Relaxed surfaces of Ni2GaSi3 (R3m)

Miller indices refer to the conventional cell with roughly a = 3.8 Å, c = 18.8 Å. A slab's termination, or an adsorbate's site, needn't be the most stable one. Unless it was free, the lattice is the bulk crystal's, which may come from another functional.

A (0001) slab (2 Ga, 4 Ni and 6 Si atoms), relaxed in RPBE with the first 6 atoms held:
12
Lattice="3.9037 0 0 -1.9518 3.3807 0 0 0 25.1604" pbc="T T F"
Si 0 0 5.902
Ni 1.952 1.127 6.575
Si 0 2.254 7.32
Si 1.952 1.127 8.935
Ni 0 2.254 9.659
Ga 0 0 10.532
Si 0 2.254 12.135
Ni 0 0 12.987
Si 1.952 1.127 13.779
Si 0 0 15.378
Ni 1.952 1.127 16.069
Ga 0 2.254 17.052

A (0001) slab with H added as an adsorbate (6 Ga, 1 H, 12 Ni and 18 Si atoms), relaxed in RPBE with the first 18 atoms held:
37
Lattice="0 6.7614 0 -5.8555 3.3807 0 0 0 25.1604" pbc="T T F"
Ga -3.904 2.254 5.652
Ga 0 2.254 5.652
Ga -1.952 5.635 5.652
Ni -1.952 1.127 6.636
Ni -3.904 4.508 6.636
Ni 0 4.508 6.636
Si 0 0 7.301
Si -1.952 3.381 7.301
Si -3.904 6.761 7.301
Si -1.952 1.127 8.936
Si -3.904 4.508 8.936
Si 0 4.508 8.936
Ni 0 0 9.68
Ni -1.952 3.381 9.68
Ni -3.904 6.761 9.68
Si -3.904 2.254 10.532
Si 0 2.254 10.532
Si -1.952 5.635 10.532
Ga 0 0 12.125
Ga -1.952 3.381 12.145
Ga -3.904 6.761 12.145
Ni 0 2.244 13.055
Ni -3.912 2.259 13.055
Ni -1.943 5.639 13.055
Si -1.948 1.124 13.754
Si -3.908 4.505 13.754
Si 0 4.512 13.754
Si 0 2.238 15.407
Si -3.918 2.262 15.407
Si -1.938 5.643 15.407
Ni -1.967 1.136 16.082
Ni -3.889 4.516 16.082
Ni 0 4.49 16.082
Si 0 0 16.828
Si -1.952 3.381 16.819
Si -3.904 6.761 16.819
H 0 0 18.334

A (0001) slab with H added as an adsorbate (6 Ga, 1 H, 12 Ni and 18 Si atoms), relaxed in RPBE with the first 18 atoms held:
37
Lattice="0 6.7614 0 -5.8555 3.3807 0 0 0 25.1604" pbc="T T F"
Si 0 0 5.902
Si -1.952 3.381 5.902
Si -3.904 6.761 5.902
Ni -1.952 1.127 6.575
Ni -3.904 4.508 6.575
Ni 0 4.508 6.575
Si -3.904 2.254 7.32
Si 0 2.254 7.32
Si -1.952 5.635 7.32
Si -1.952 1.127 8.935
Si -3.904 4.508 8.935
Si 0 4.508 8.935
Ni -3.904 2.254 9.659
Ni 0 2.254 9.659
Ni -1.952 5.635 9.659
Ga 0 0 10.532
Ga -1.952 3.381 10.532
Ga -3.904 6.761 10.532
Si -0.01 2.259 12.137
Si -1.95 5.638 12.141
Si -3.906 9.012 12.141
Ni -5.853 3.389 13.002
Ni -1.966 3.389 13.019
Ni -3.909 6.755 13.002
Si -3.911 4.512 13.818
Si -0.001 4.513 13.768
Si -1.957 7.886 13.768
Si -5.834 3.376 15.365
Si -1.965 3.388 15.393
Si -3.888 6.745 15.365
Ni -1.921 1.119 16.081
Ni -5.833 7.866 16.081
Ni -3.901 4.506 16.195
Ga -1.884 5.654 16.993
Ga -3.887 8.947 16.993
Ga -0.061 2.289 17.066
H -4.38 4.782 17.696

A (0001) slab with CO added as an adsorbate (1 C, 6 Ga, 12 Ni, 1 O and 18 Si atoms), relaxed in RPBE with the first 18 atoms held:
38
Lattice="0 6.7614 0 -5.8555 3.3807 0 0 0 25.1604" pbc="T T F"
Si 0 0 5.902
Si -1.952 3.381 5.902
Si -3.904 6.761 5.902
Ni -1.952 1.127 6.575
Ni -3.904 4.508 6.575
Ni 0 4.508 6.575
Si -3.904 2.254 7.32
Si 0 2.254 7.32
Si -1.952 5.635 7.32
Si -1.952 1.127 8.935
Si -3.904 4.508 8.935
Si 0 4.508 8.935
Ni -3.904 2.254 9.659
Ni 0 2.254 9.659
Ni -1.952 5.635 9.659
Ga 0 0 10.532
Ga -1.952 3.381 10.532
Ga -3.904 6.761 10.532
Si -5.844 5.641 12.11
Si -1.952 5.62 12.111
Si -3.916 9.022 12.11
Ni -1.952 3.353 13.011
Ni -3.881 6.774 13.011
Ni -0.024 6.774 13.011
Si -3.904 4.507 13.732
Si -0.001 4.507 13.732
Si -1.952 7.887 13.85
Si -1.952 3.326 15.36
Si -3.859 6.787 15.358
Si -0.047 6.788 15.359
Ni -3.904 4.507 16.029
Ni -0.001 4.507 16.029
Ni -1.953 7.887 16.425
Ga -1.953 5.471 16.969
Ga -5.716 5.714 16.971
Ga -4.045 9.096 16.968
C -1.958 7.884 18.214
O -1.96 7.883 19.384

A (0001) slab with CO added as an adsorbate (1 C, 6 Ga, 12 Ni, 1 O and 18 Si atoms), relaxed in RPBE with the first 18 atoms held:
38
Lattice="0 6.7614 0 -5.8555 3.3807 0 0 0 25.1604" pbc="T T F"
Ga -3.904 2.254 5.652
Ga 0 2.254 5.652
Ga -1.952 5.635 5.652
Ni -1.952 1.127 6.636
Ni -3.904 4.508 6.636
Ni 0 4.508 6.636
Si 0 0 7.301
Si -1.952 3.381 7.301
Si -3.904 6.761 7.301
Si -1.952 1.127 8.936
Si -3.904 4.508 8.936
Si 0 4.508 8.936
Ni 0 0 9.68
Ni -1.952 3.381 9.68
Ni -3.904 6.761 9.68
Si -3.904 2.254 10.532
Si 0 2.254 10.532
Si -1.952 5.635 10.532
Ga 0 0 12.13
Ga -1.952 3.381 12.141
Ga -3.904 6.761 12.141
Ni -3.905 2.254 13.061
Ni 0 2.252 13.061
Ni -1.95 5.635 13.061
Si -1.945 1.123 13.776
Si -3.91 4.504 13.776
Si 0 4.515 13.776
Si -3.873 2.236 15.394
Si 0 2.289 15.393
Si -1.982 5.617 15.393
Ni -1.941 1.121 16.127
Ni -3.914 4.502 16.126
Ni 0 4.52 16.126
Si 0 0 16.781
Si -1.951 3.381 16.872
Si -3.903 6.761 16.872
C -5.84 10.133 18.646
O -5.826 10.124 19.804

A (0001) slab (6 Ga, 12 Ni and 18 Si atoms), relaxed in RPBE with the first 18 atoms held:
36
Lattice="0 6.7614 0 -5.8555 3.3807 0 0 0 25.1604" pbc="T T F"
Si 0 0 5.902
Si -1.952 3.381 5.902
Si -3.904 6.761 5.902
Ni -1.952 1.127 6.575
Ni -3.904 4.508 6.575
Ni 0 4.508 6.575
Si -3.904 2.254 7.32
Si 0 2.254 7.32
Si -1.952 5.635 7.32
Si -1.952 1.127 8.935
Si -3.904 4.508 8.935
Si 0 4.508 8.935
Ni -3.904 2.254 9.659
Ni 0 2.254 9.659
Ni -1.952 5.635 9.659
Ga 0 0 10.532
Ga -1.952 3.381 10.532
Ga -3.904 6.761 10.532
Si -3.904 2.254 12.17
Si -5.855 5.635 12.17
Si -1.952 5.633 12.17
Ni 0 0 12.987
Ni -1.952 3.38 12.987
Ni -3.903 6.761 12.987
Si -1.952 1.127 13.765
Si -3.904 4.507 13.766
Si 0 4.507 13.766
Si -5.854 3.38 15.403
Si -1.952 3.381 15.403
Si -3.905 6.761 15.403
Ni -1.951 1.126 16.055
Ni -3.903 4.507 16.056
Ni 0 4.507 16.056
Ga -3.902 2.253 17.027
Ga -0.001 2.252 17.027
Ga -1.952 5.635 17.028
